Relaxed surfaces of SbAs3O6 (P4332)

Miller indices refer to the conventional cell with roughly a = 10.9 Å. A slab's termination, or an adsorbate's site, needn't be the most stable one. Unless it was free, the lattice is the bulk crystal's, which may come from another functional.

A (210) slab (72 As, 144 O and 24 Sb atoms), relaxed in r2SCAN+rVV10:
240
Lattice="10.9281 0 0 0 24.436 0 0 0 32.3677" pbc="T T F"
O 5.483 23.504 7.149
As 4.312 0.422 7.301
O 5.43 1.671 7.876
O 8.224 15.108 8.323
O 2.697 2.737 8.366
As 6.582 22.833 8.382
As 3.865 4.095 8.502
As 9.388 16.444 8.555
O 3.509 24.362 8.838
O 7.445 24.32 8.88
O 2.747 5.324 9.185
O 8.286 17.708 9.198
Sb 6.652 1.636 9.431
As 7.088 14.375 9.5
O 0.096 18.657 9.504
As 1.533 2.101 9.568
O 5.435 6.459 9.557
Sb 9.64 20.062 9.625
As 4.313 7.853 9.725
O 5.43 22.676 9.752
O 4.728 3.561 9.985
O 6.227 15.85 9.983
O 0.793 3.658 10.073
O 10.143 15.897 10.092
O 5.475 9.034 10.418
O 10.927 21.373 10.431
As 4.25 23.866 10.39
As 1.586 5.197 10.544
O 2.723 10.173 10.645
O 5.321 0.848 10.678
As 6.592 5.767 10.738
Sb 6.958 17.541 10.695
As 1.194 18.04 10.755
O 8.176 22.205 10.772
Sb 9.437 23.753 10.808
As 3.849 11.519 10.916
O 8.219 14.152 10.886
O 2.611 1.835 10.977
O 3.446 7.407 11.234
O 1.94 19.612 11.229
O 7.38 7.291 11.264
O 8.91 19.448 11.366
O 8.077 0.554 11.608
O 2.669 12.702 11.589
As 9.372 15.322 11.601
Sb 3.966 3.072 11.773
O 2.717 4.631 11.814
As 6.634 8.845 11.77
As 1.141 21.114 11.783
O 10.826 1.524 11.942
Sb 1.499 9.287 11.916
O 8.243 16.682 11.944
O 5.513 13.822 12.012
As 7.043 21.63 12.041
O 5.454 5.474 12.092
O 0.046 17.836 12.134
As 9.748 2.934 12.199
As 4.353 15.189 12.159
O 0.707 11.024 12.512
O 4.638 10.989 12.452
O 6.271 23.182 12.516
O 10.197 23.246 12.587
O 5.516 16.432 12.753
O 10.923 4.126 12.858
As 9.822 19.008 12.858
As 7.018 0.3 13.034
Sb 4.201 6.76 12.972
As 1.566 12.524 12.986
O 10.924 20.423 12.989
O 5.558 8.225 13.064
Sb 1.25 0.724 13.174
O 8.175 5.266 13.232
As 6.625 13.104 13.224
O 2.773 17.469 13.273
As 9.353 6.613 13.407
O 2.827 9.177 13.39
As 3.916 18.848 13.43
O 8.226 21.486 13.39
O 9.002 2.402 13.749
O 2.004 2.505 13.692
O 3.575 14.704 13.71
O 7.497 14.574 13.779
O 8.279 7.905 14.037
As 3.901 10.488 14.009
O 2.78 20.056 14.13
As 9.352 22.707 14.075
As 1.141 3.982 14.238
O 2.71 11.823 14.187
O 8.201 24.084 14.22
O 0.096 8.871 14.34
Sb 6.759 16.349 14.323
As 7.028 4.566 14.429
Sb 9.668 10.337 14.436
As 1.592 16.799 14.45
O 5.446 21.128 14.523
O 5.474 12.959 14.602
O 10.92 0.667 14.725
As 4.315 22.517 14.679
O 6.17 6.08 14.867
O 4.769 18.293 14.908
O 10.099 6.12 14.969
O 0.84 18.343 14.991
As 9.773 1.921 15.301
O 0.006 11.611 15.312
As 4.303 14.157 15.259
O 5.46 23.713 15.387
O 0.017 3.279 15.452
Sb 6.928 7.818 15.506
O 5.389 15.558 15.537
As 1.608 19.893 15.485
O 2.721 0.39 15.581
As 1.169 8.233 15.631
O 8.213 12.457 15.628
Sb 9.475 14.004 15.688
As 6.616 20.44 15.705
O 8.155 4.406 15.822
As 3.865 1.743 15.863
O 2.659 16.531 15.871
O 1.921 9.791 16.127
O 8.919 9.694 16.178
O 7.385 21.976 16.241
O 3.455 22.073 16.19
O 2.691 2.924 16.546
As 9.329 5.588 16.504
O 8.123 15.236 16.497
As 1.152 11.326 16.663
Sb 4.011 17.763 16.68
O 2.749 19.31 16.74
As 6.633 23.534 16.737
O 8.186 6.941 16.787
O 10.853 16.209 16.83
O 5.481 4.051 16.915
As 7.072 11.874 16.882
Sb 1.464 23.948 16.862
O 10.924 8.054 16.981
As 4.309 5.41 17.067
As 9.767 17.61 17.108
O 5.47 20.156 17.056
O 4.635 1.21 17.398
O 6.304 13.424 17.377
O 0.706 1.251 17.5
O 10.233 13.474 17.459
O 5.456 6.664 17.643
As 9.779 9.25 17.688
O 10.91 10.639 17.845
O 0.01 18.808 17.765
As 1.564 2.765 17.939
As 7.056 14.968 17.918
Sb 4.204 21.43 17.931
Sb 1.295 15.417 18.045
O 5.56 22.896 18.028
As 6.605 3.349 18.13
O 2.737 7.683 18.148
O 8.244 11.711 18.238
O 8.174 19.944 18.181
As 3.888 9.06 18.293
O 2.815 23.862 18.331
As 9.365 21.279 18.358
O 3.538 4.929 18.619
O 2.033 17.193 18.589
O 7.469 4.826 18.675
O 9.039 17.063 18.657
As 9.38 12.919 18.937
As 3.889 0.717 18.961
O 2.762 10.281 18.978
O 8.291 22.59 18.978
O 2.711 2.065 19.136
O 8.237 14.298 19.095
As 1.161 18.662 19.144
Sb 6.714 6.607 19.193
As 1.554 7.031 19.334
O 0.094 23.542 19.304
Sb 9.665 0.571 19.395
O 5.46 11.344 19.378
As 7.03 19.243 19.382
O 5.459 3.205 19.509
As 4.358 12.759 19.51
O 0.052 15.335 19.615
O 4.733 8.521 19.781
O 0.807 8.585 19.851
O 6.171 20.743 19.856
O 10.103 20.778 19.916
As 4.284 4.397 20.168
O 5.51 13.931 20.234
As 9.817 16.578 20.209
O 10.918 1.857 20.276
As 1.579 10.137 20.327
O 5.362 5.807 20.426
O 2.779 15.085 20.424
O 0.049 17.945 20.356
Sb 6.963 22.48 20.451
O 8.181 2.7 20.553
Sb 9.43 4.259 20.595
As 6.605 10.653 20.584
As 1.169 22.922 20.598
O 2.613 6.777 20.76
As 3.907 16.445 20.767
O 8.133 19.065 20.779
O 3.446 12.319 21.002
O 1.916 0.04 21.103
O 7.404 12.155 21.139
O 8.91 24.36 21.134
O 8.075 5.496 21.39
O 2.755 17.615 21.481
As 9.313 20.248 21.452
As 1.127 1.564 21.63
Sb 3.973 8.014 21.56
O 2.712 9.562 21.596
As 6.658 13.727 21.613
O 10.785 6.483 21.69
Sb 1.494 14.226 21.672
O 8.187 21.594 21.723
As 7.05 2.134 21.824
O 5.463 10.394 21.937
O 0.011 22.732 21.95
As 9.714 7.901 21.978
O 6.257 3.673 22.294
O 4.679 15.87 22.276
O 10.192 3.769 22.383
O 0.763 15.917 22.385
O 10.894 9.091 22.615
As 9.777 23.914 22.643
Sb 4.176 11.705 22.743
O 10.899 0.872 22.81
As 6.997 5.23 22.799
Sb 1.188 5.694 22.936
O 5.56 13.11 22.863
As 1.624 17.392 22.868
O 8.211 2.006 23.183
O 2.822 14.059 23.17
O 1.981 7.447 23.488
O 8.973 7.405 23.53
As 3.924 15.323 23.813
As 9.329 3.235 23.866
O 8.161 4.594 24.002
As 1.118 8.933 23.986
O 2.76 16.658 24.045
O 10.894 5.66 24.491
As 9.776 6.909 25.067
O 0.019 8.263 25.219

A (110) slab (48 As, 96 O and 16 Sb atoms), relaxed in r2SCAN+rVV10:
160
Lattice="10.9281 0 0 0 15.4547 0 0 0 29.1478" pbc="T T F"
As 4.343 3.869 7.109
As 3.875 7.696 7.134
As 4.321 11.622 7.134
As 3.853 15.45 7.109
O 5.467 5.234 7.283
O 2.729 14.084 7.283
O 2.667 1.324 7.373
O 5.529 2.54 7.373
O 2.709 6.36 7.422
O 2.75 9.071 7.407
O 5.446 10.247 7.407
O 5.487 12.959 7.422
O 3.552 3.876 8.734
O 4.737 7.649 8.711
As 1.594 9.362 8.745
As 6.602 9.956 8.745
O 3.459 11.67 8.711
O 4.644 15.442 8.734
O 0.714 0.024 8.786
As 1.567 1.6 8.755
As 6.629 2.264 8.755
O 7.482 3.84 8.786
Sb 6.684 5.674 8.775
As 1.551 6.117 8.764
O 0.804 7.751 8.769
O 7.392 11.568 8.769
As 6.646 13.201 8.764
Sb 1.512 13.644 8.775
O 2.714 1.324 10.117
O 5.482 2.54 10.117
O 2.728 9.215 10.124
O 5.468 10.103 10.124
O 5.358 5.3 10.206
O 2.624 6.301 10.189
O 5.572 13.018 10.189
O 2.839 14.018 10.206
As 3.91 0.005 10.371
As 4.286 3.858 10.371
Sb 3.98 7.721 10.563
Sb 4.216 11.598 10.563
Sb 9.45 3.878 10.826
Sb 9.675 15.44 10.826
As 9.758 7.724 11.022
As 9.367 11.594 11.022
O 8.092 5.294 11.205
O 10.834 6.302 11.215
O 8.29 13.016 11.215
O 0.104 14.025 11.205
O 0.004 1.476 11.256
O 8.192 2.388 11.256
O 0.007 9.06 11.275
O 8.189 10.258 11.275
O 1.92 0.018 12.611
As 1.143 1.641 12.631
As 7.053 2.223 12.631
O 6.276 3.845 12.611
As 7.022 5.483 12.634
Sb 1.26 5.925 12.635
O 2.014 7.777 12.571
As 1.155 9.352 12.629
As 7.042 9.966 12.629
O 6.182 11.541 12.571
Sb 6.936 13.393 12.635
As 1.174 13.835 12.634
O 10.205 3.929 12.679
O 9.014 7.703 12.661
O 10.11 11.616 12.661
O 8.919 15.39 12.679
O 10.902 1.364 13.971
O 8.222 2.5 13.971
O 8.201 5.227 13.967
O 0.03 9.066 14.003
O 8.166 10.253 14.003
O 10.923 14.092 13.967
O 0.002 6.356 14.127
O 8.194 12.963 14.127
As 9.351 3.871 14.255
As 9.786 7.728 14.284
As 9.338 11.59 14.284
As 9.773 15.447 14.255
As 4.309 3.871 14.892
As 3.874 7.728 14.863
As 4.322 11.59 14.863
As 3.887 15.447 14.892
O 2.73 6.356 15.021
O 5.466 12.963 15.021
O 2.702 9.066 15.145
O 5.494 10.253 15.145
O 2.758 1.364 15.177
O 5.438 2.5 15.177
O 5.459 5.227 15.181
O 2.737 14.092 15.181
O 0.812 0.018 16.537
As 1.589 1.641 16.517
As 6.607 2.223 16.517
O 7.384 3.845 16.537
O 3.455 3.929 16.469
As 6.638 5.483 16.513
Sb 1.472 5.925 16.513
O 4.646 7.703 16.487
As 1.577 9.352 16.518
As 6.619 9.966 16.518
O 3.55 11.616 16.487
Sb 6.724 13.393 16.513
As 1.558 13.835 16.513
O 4.741 15.39 16.469
O 0.718 7.777 16.577
O 7.478 11.541 16.577
O 2.728 1.476 17.892
O 5.468 2.388 17.892
O 5.568 5.294 17.943
O 2.826 6.302 17.933
O 2.725 9.06 17.873
O 5.471 10.258 17.873
O 5.37 13.016 17.933
O 2.628 14.025 17.943
As 3.903 7.724 18.126
As 4.294 11.594 18.126
Sb 4.211 3.878 18.322
Sb 3.986 15.44 18.322
Sb 9.68 7.721 18.584
Sb 9.444 11.598 18.584
As 9.75 0.005 18.777
As 9.374 3.858 18.777
O 8.303 5.3 18.942
O 10.822 14.018 18.942
O 0.018 1.324 19.031
O 8.178 2.54 19.031
O 0.108 6.301 18.959
O 0.004 9.215 19.023
O 8.192 10.103 19.023
O 8.088 13.018 18.959
O 2.018 0.024 20.361
As 1.165 1.6 20.393
As 7.031 2.264 20.393
O 6.178 3.84 20.361
O 10.108 3.876 20.414
Sb 6.976 5.674 20.373
As 1.182 6.117 20.384
O 8.923 7.649 20.437
O 1.928 7.751 20.379
As 1.138 9.362 20.403
As 7.058 9.956 20.403
O 6.268 11.568 20.379
O 10.201 11.67 20.437
As 7.015 13.201 20.384
Sb 1.22 13.644 20.373
O 9.016 15.442 20.414
O 0.023 6.36 21.725
O 10.91 9.071 21.741
O 8.214 10.247 21.741
O 8.173 12.959 21.725
O 0.065 1.324 21.775
O 8.131 2.54 21.775
O 8.194 5.234 21.864
O 0.003 14.084 21.864
As 9.317 3.869 22.039
As 9.785 7.696 22.014
As 9.339 11.622 22.014
As 9.807 15.45 22.039

A (211) slab (72 As, 144 O and 24 Sb atoms), relaxed in r2SCAN+rVV10:
240
Lattice="15.4547 0 0 0 18.9281 0 0 0 31.4371" pbc="T T F"
As 0.024 0.603 7.148
O 15.413 3.594 7.481
O 0.059 17.766 7.482
O 1.414 1.082 8.141
As 1.598 4.015 8.074
As 13.798 4.078 8.095
O 14.103 1.062 8.217
O 1.365 5.788 8.248
O 14.102 5.84 8.258
As 0.025 6.702 9.009
As 0.019 16.924 9.052
As 11.535 6.944 9.363
As 3.901 6.984 9.382
O 11.51 5.182 9.581
O 3.928 9.917 9.568
O 11.592 9.984 9.643
O 3.873 5.213 9.686
O 1.407 3.484 9.783
O 13.948 3.616 9.827
O 14.11 17.805 9.823
As 13.812 0.643 9.932
O 1.397 17.716 9.875
Sb 1.752 0.751 10.06
Sb 2.098 10.257 10.23
As 5.487 10.389 10.274
As 9.96 10.399 10.283
As 13.202 10.385 10.31
O 12.913 7.393 10.443
O 2.523 7.521 10.404
O 2.439 12.216 10.441
O 5.177 12.159 10.4
O 10.174 12.159 10.365
O 13.047 12.166 10.439
O 10.165 7.348 10.461
O 5.246 7.411 10.494
O 15.365 1.21 10.644
O 0.067 5.94 10.634
Sb 15.444 3.999 11.1
Sb 11.612 4.12 11.242
As 3.879 4.313 11.234
As 3.839 13.015 11.221
Sb 11.568 13.216 11.284
Sb 15.443 13.322 11.398
As 7.753 13.275 11.586
O 0.06 11.383 11.868
O 7.757 11.508 11.933
O 15.401 16.137 11.874
O 7.721 16.254 11.911
O 2.456 5.086 12.003
O 5.229 5.178 12.042
O 13.085 5.188 12.041
O 5.225 9.925 12.001
O 10.21 9.945 12.016
O 12.934 9.957 12.039
O 10.14 5.16 12.111
O 2.501 9.8 12.12
As 5.514 6.944 12.201
As 9.943 6.94 12.187
As 13.207 6.984 12.164
Sb 2.094 7.03 12.297
Sb 1.798 16.623 12.438
As 6.104 16.719 12.529
As 9.35 16.685 12.53
O 9.17 13.729 12.6
As 13.828 16.664 12.555
O 1.361 18.566 12.618
O 6.406 13.75 12.688
O 13.964 13.712 12.687
O 1.417 13.812 12.708
O 14.106 18.436 12.687
O 6.387 18.486 12.692
O 9.104 18.456 12.691
O 11.576 7.371 12.816
O 3.83 12.13 12.789
O 3.949 7.411 12.94
O 11.524 12.148 12.958
As 3.893 10.364 13.122
As 11.558 10.354 13.128
As 7.754 0.424 13.466
As 15.443 0.414 13.48
As 0.016 10.607 13.487
As 7.712 10.625 13.494
As 3.848 0.67 13.831
As 11.601 0.675 13.847
O 11.656 3.621 14.024
O 3.804 17.816 14.031
O 3.885 3.652 14.148
O 1.376 11.513 14.242
O 14.101 11.493 14.242
O 9.151 16.148 14.226
O 11.563 17.833 14.161
O 6.374 11.535 14.285
O 14.13 16.215 14.272
O 6.242 16.256 14.253
O 9.085 11.406 14.353
As 1.63 13.286 14.408
As 6.094 13.308 14.401
As 13.823 13.263 14.419
O 1.438 16.235 14.369
Sb 9.516 13.349 14.533
Sb 9.801 3.989 14.67
As 2.247 4.071 14.763
As 5.51 4.065 14.798
As 13.226 4.085 14.761
O 2.452 5.854 14.823
O 2.493 1.081 14.944
O 5.223 1.086 14.912
O 10.232 1.217 14.871
O 5.361 5.848 14.946
O 12.921 5.852 14.911
O 12.942 1.118 14.966
O 10.157 5.935 14.958
O 15.451 13.734 15.018
O 0.031 18.454 15.042
O 7.662 13.845 15.092
O 7.793 18.574 15.077
As 0.02 16.683 15.37
Sb 7.726 16.63 15.543
As 11.575 6.729 15.719
Sb 3.872 6.929 15.731
Sb 3.872 16.731 15.707
As 11.575 16.931 15.718
Sb 7.726 7.03 15.894
As 0.02 6.978 16.067
O 7.662 9.815 16.346
O 7.793 5.086 16.36
O 0.031 5.207 16.396
O 15.451 9.926 16.419
O 5.223 3.646 16.525
O 12.942 3.614 16.471
O 2.493 3.651 16.493
O 10.157 17.725 16.479
O 5.361 17.812 16.491
O 12.921 17.808 16.526
As 5.51 0.667 16.639
O 10.232 3.515 16.566
O 2.452 17.806 16.614
As 13.226 0.647 16.677
As 2.247 0.661 16.674
Sb 9.801 0.743 16.768
Sb 9.516 10.311 16.904
As 1.63 10.374 17.029
As 6.094 10.352 17.036
As 13.823 10.397 17.018
O 1.438 7.425 17.069
O 9.085 12.254 17.084
O 6.242 7.405 17.184
O 14.13 7.445 17.165
O 9.151 7.512 17.211
O 1.376 12.147 17.195
O 6.374 12.125 17.152
O 14.101 12.167 17.195
O 3.885 1.08 17.289
O 11.563 5.827 17.277
O 11.656 1.111 17.413
O 3.804 5.844 17.406
As 3.848 4.062 17.606
As 11.601 4.057 17.59
As 7.712 13.035 17.943
As 7.754 4.308 17.971
As 15.443 4.318 17.957
As 0.016 13.053 17.95
As 3.893 13.296 18.316
As 11.558 13.306 18.31
O 11.524 11.512 18.479
O 3.949 16.249 18.497
O 3.83 11.53 18.648
O 11.576 16.289 18.621
O 6.387 5.174 18.746
O 9.104 5.204 18.746
O 14.106 5.224 18.75
O 1.417 9.848 18.729
O 6.406 9.91 18.749
O 13.964 9.948 18.75
O 1.361 5.094 18.819
O 9.17 9.931 18.837
As 6.104 6.941 18.908
As 9.35 6.975 18.907
As 13.828 6.996 18.882
Sb 1.798 7.037 18.999
Sb 2.094 16.63 19.14
As 5.514 16.716 19.236
O 2.501 13.86 19.317
As 9.943 16.72 19.25
As 13.207 16.676 19.273
O 10.14 18.5 19.327
O 5.225 13.735 19.436
O 10.21 13.715 19.421
O 12.934 13.703 19.398
O 5.229 18.482 19.395
O 13.085 18.472 19.396
O 2.456 18.574 19.434
O 7.721 7.406 19.526
O 7.757 12.152 19.504
O 15.401 7.523 19.564
O 0.06 12.277 19.569
As 7.753 10.385 19.851
Sb 15.443 10.338 20.04
As 3.879 0.419 20.203
Sb 11.612 0.612 20.195
Sb 11.568 10.445 20.153
As 3.839 10.645 20.216
Sb 15.444 0.733 20.337
O 15.365 3.522 20.793
O 0.067 17.72 20.803
O 5.246 16.249 20.943
O 2.439 11.444 20.996
O 5.177 11.501 21.038
O 13.047 11.494 20.998
O 2.523 16.139 21.033
O 10.165 16.312 20.976
O 12.913 16.267 20.994
O 10.174 11.501 21.072
As 13.202 13.275 21.127
As 5.487 13.271 21.163
As 9.96 13.261 21.154
Sb 2.098 13.403 21.207
Sb 1.752 3.981 21.377
As 13.812 4.089 21.506
O 13.948 1.116 21.61
O 1.397 5.944 21.563
O 14.11 5.855 21.614
O 1.407 1.248 21.654
O 11.592 13.676 21.794
O 3.873 18.447 21.751
O 3.928 13.743 21.869
O 11.51 18.479 21.857
As 3.901 16.676 22.055
As 11.535 16.716 22.074
As 0.019 6.736 22.385
As 0.025 16.958 22.428
O 14.103 3.67 23.22
O 14.102 17.82 23.179
O 1.365 17.872 23.189
As 13.798 0.654 23.342
O 1.414 3.65 23.297
As 1.598 0.717 23.364
O 15.413 1.138 23.956
O 0.059 5.894 23.955
As 0.024 4.129 24.289

A (221) slab (72 As, 144 O and 24 Sb atoms), relaxed in r2SCAN+rVV10:
240
Lattice="15.4547 0 0 7.7274 23.1821 0 0 0 27.1029" pbc="T T F"
O 21.857 22.332 7.218
O 9.096 22.419 7.154
O 14.111 22.4 7.282
O 16.823 22.359 7.283
As 7.758 0.369 7.404
As 15.46 0.354 7.372
As 11.585 0.808 7.531
As 3.834 0.783 7.554
O 7.7 20.014 7.884
O 15.435 20.11 7.906
O 10.223 1.809 8.075
Sb 9.534 20.767 8.144
As 21.581 20.829 8.146
As 13.823 20.857 8.147
O 2.495 1.781 8.218
O 5.207 1.752 8.19
O 12.915 1.834 8.18
As 17.066 20.814 8.155
O 11.514 22.623 8.746
O 19.306 22.696 8.793
O 5.319 15.926 9.02
O 12.908 15.895 9.007
O 17.904 15.862 8.973
O 10.169 15.983 8.998
Sb 19.29 17.264 9.115
Sb 7.73 17.451 9.138
O 15.468 0.546 9.169
O 7.805 0.648 9.18
As 11.576 17.075 9.188
As 15.477 17.48 9.342
O 11.64 13.591 9.6
O 19.337 13.675 9.634
As 5.497 2.392 9.838
O 21.859 21.444 9.816
O 13.964 21.46 9.83
As 2.253 2.42 9.872
Sb 9.78 2.449 9.89
As 13.192 2.401 9.852
Sb 9.813 14.259 9.946
As 5.489 14.399 9.94
As 13.202 14.369 9.918
As 17.704 14.377 9.924
O 16.899 18.43 9.907
O 9.151 18.603 9.944
O 16.88 21.341 9.859
O 9.164 21.53 9.941
O 6.244 18.496 9.974
O 14.134 18.502 9.975
O 3.884 3.125 10.127
O 11.616 3.195 10.171
As 7.724 22.483 10.46
O 7.794 16.124 10.632
O 15.486 16.231 10.639
As 19.321 22.835 10.582
O 12.914 0.863 10.746
Sb 15.458 22.491 10.668
Sb 11.59 22.71 10.746
O 10.154 0.717 10.787
O 5.354 0.858 10.755
O 14.138 9.399 10.822
O 16.831 9.489 10.766
O 2.439 0.929 10.852
O 9.073 9.428 10.885
O 6.359 9.453 10.902
As 7.726 10.61 11.013
As 15.466 10.606 10.967
O 11.56 17.246 10.98
As 11.59 11.07 11.119
O 19.259 17.355 11.097
As 3.84 11.026 11.163
O 15.441 7.091 11.527
O 7.697 7.177 11.538
O 5.225 15.038 11.601
O 12.942 14.981 11.598
O 17.955 15.009 11.597
As 9.354 19.134 11.646
As 13.824 19.124 11.631
O 10.216 12.099 11.663
As 21.549 19.113 11.653
Sb 17.247 19.234 11.706
As 6.085 7.922 11.799
As 9.329 7.891 11.769
As 13.863 7.905 11.767
Sb 17.275 7.856 11.786
O 5.216 11.994 11.808
O 17.948 12.022 11.824
O 12.928 12.073 11.787
O 10.217 14.959 11.758
O 7.719 19.847 11.885
O 15.394 19.96 11.883
As 11.611 15.986 12.263
As 19.304 15.985 12.27
O 3.783 9.7 12.381
O 11.561 9.796 12.393
As 7.743 16.403 12.404
As 15.445 16.408 12.425
O 6.373 17.561 12.52
O 9.1 17.58 12.514
O 10.156 2.953 12.636
O 14.106 17.605 12.552
O 13.071 3.035 12.725
O 2.436 3.15 12.731
Sb 11.574 4.357 12.721
O 16.817 17.54 12.676
O 5.195 3.035 12.755
Sb 15.474 4.576 12.82
O 15.466 10.823 12.76
O 7.791 10.909 12.776
As 3.86 4.229 12.919
As 7.714 4.573 13.034
O 3.918 0.705 13.298
O 11.609 0.777 13.365
O 14.128 8.544 13.429
O 9.156 5.532 13.535
O 9.157 8.43 13.47
O 6.251 8.544 13.468
As 5.502 12.66 13.452
As 13.219 12.667 13.456
As 17.696 12.697 13.468
Sb 9.793 12.774 13.497
Sb 2.066 1.393 13.606
As 5.492 1.5 13.647
As 9.969 1.47 13.635
O 13.979 5.623 13.635
O 16.885 5.737 13.633
O 16.883 8.635 13.568
As 13.23 1.507 13.651
O 6.401 5.623 13.674
O 19.336 13.39 13.738
O 11.645 13.462 13.805
As 15.441 9.594 14.069
As 11.588 9.937 14.184
O 7.738 3.344 14.343
O 15.518 3.258 14.327
Sb 7.746 9.591 14.283
O 12.923 11.131 14.348
Sb 3.847 9.81 14.382
O 10.163 11.017 14.372
O 5.343 11.131 14.378
O 16.817 19.809 14.427
O 17.883 11.214 14.467
O 14.106 19.743 14.551
O 9.1 19.768 14.589
O 21.828 19.788 14.583
O 3.833 4.371 14.71
O 11.51 4.467 14.722
As 7.743 20.946 14.699
As 15.445 20.941 14.678
As 11.611 21.363 14.84
As 19.304 21.364 14.833
O 15.394 17.389 15.22
O 7.719 17.502 15.218
O 5.201 2.094 15.316
O 10.221 2.144 15.279
O 12.943 2.172 15.295
As 13.812 6.245 15.304
As 6.136 6.262 15.336
Sb 9.548 6.31 15.317
As 17.056 6.276 15.334
O 10.217 22.389 15.345
O 2.489 2.068 15.44
Sb 17.247 18.115 15.397
As 6.094 18.236 15.45
As 9.354 18.215 15.456
As 13.824 18.225 15.472
O 17.955 22.339 15.506
O 20.68 22.31 15.502
O 12.942 22.368 15.505
O 15.424 6.99 15.565
O 7.714 7.076 15.576
As 11.567 3.141 15.94
As 3.863 3.097 15.983
O 19.259 19.994 16.006
As 7.739 3.561 16.136
As 15.453 3.557 16.09
O 11.56 20.103 16.123
O 14.086 4.714 16.201
O 16.8 4.738 16.218
O 9.104 4.678 16.337
O 6.411 4.768 16.281
O 10.166 13.237 16.251
O 13.081 13.309 16.348
O 17.881 13.449 16.316
O 5.186 13.304 16.357
Sb 11.59 14.639 16.357
Sb 15.458 14.858 16.435
As 19.321 14.514 16.521
O 15.486 21.118 16.464
O 7.794 21.225 16.471
As 7.724 14.866 16.643
O 3.889 10.972 16.932
O 11.612 11.042 16.976
O 14.134 18.847 17.128
O 21.699 18.853 17.129
As 9.98 11.747 17.231
Sb 17.507 11.717 17.213
O 9.164 15.819 17.162
O 16.88 16.008 17.244
O 9.151 18.746 17.159
O 16.899 18.919 17.196
As 20.944 22.95 17.163
As 13.202 22.98 17.185
As 17.704 22.972 17.179
Sb 9.813 23.09 17.157
As 5.465 11.766 17.251
As 13.224 11.775 17.265
O 6.404 15.905 17.287
O 13.964 15.889 17.273
O 11.61 0.492 17.469
O 3.912 0.576 17.503
As 15.477 19.869 17.761
O 15.532 13.519 17.923
O 7.74 13.62 17.934
As 11.576 20.273 17.915
Sb 7.73 19.897 17.965
Sb 19.29 20.085 17.988
O 10.169 21.366 18.105
O 20.774 21.423 18.083
O 12.908 21.454 18.096
O 17.904 21.487 18.13
O 19.306 14.653 18.31
O 11.514 14.726 18.356
O 5.188 12.332 18.923
O 10.222 12.385 18.885
O 12.935 12.415 18.913
As 17.066 16.535 18.947
O 17.95 12.358 19.028
As 6.127 16.52 18.957
As 13.823 16.492 18.956
Sb 9.534 16.582 18.958
O 15.435 17.239 19.197
O 7.7 17.335 19.219
As 11.561 13.384 19.549
As 19.312 13.359 19.572
As 7.733 13.813 19.731
As 15.485 13.798 19.699
O 14.111 14.949 19.821
O 16.823 14.99 19.82
O 9.096 14.93 19.948
O 6.402 15.017 19.885
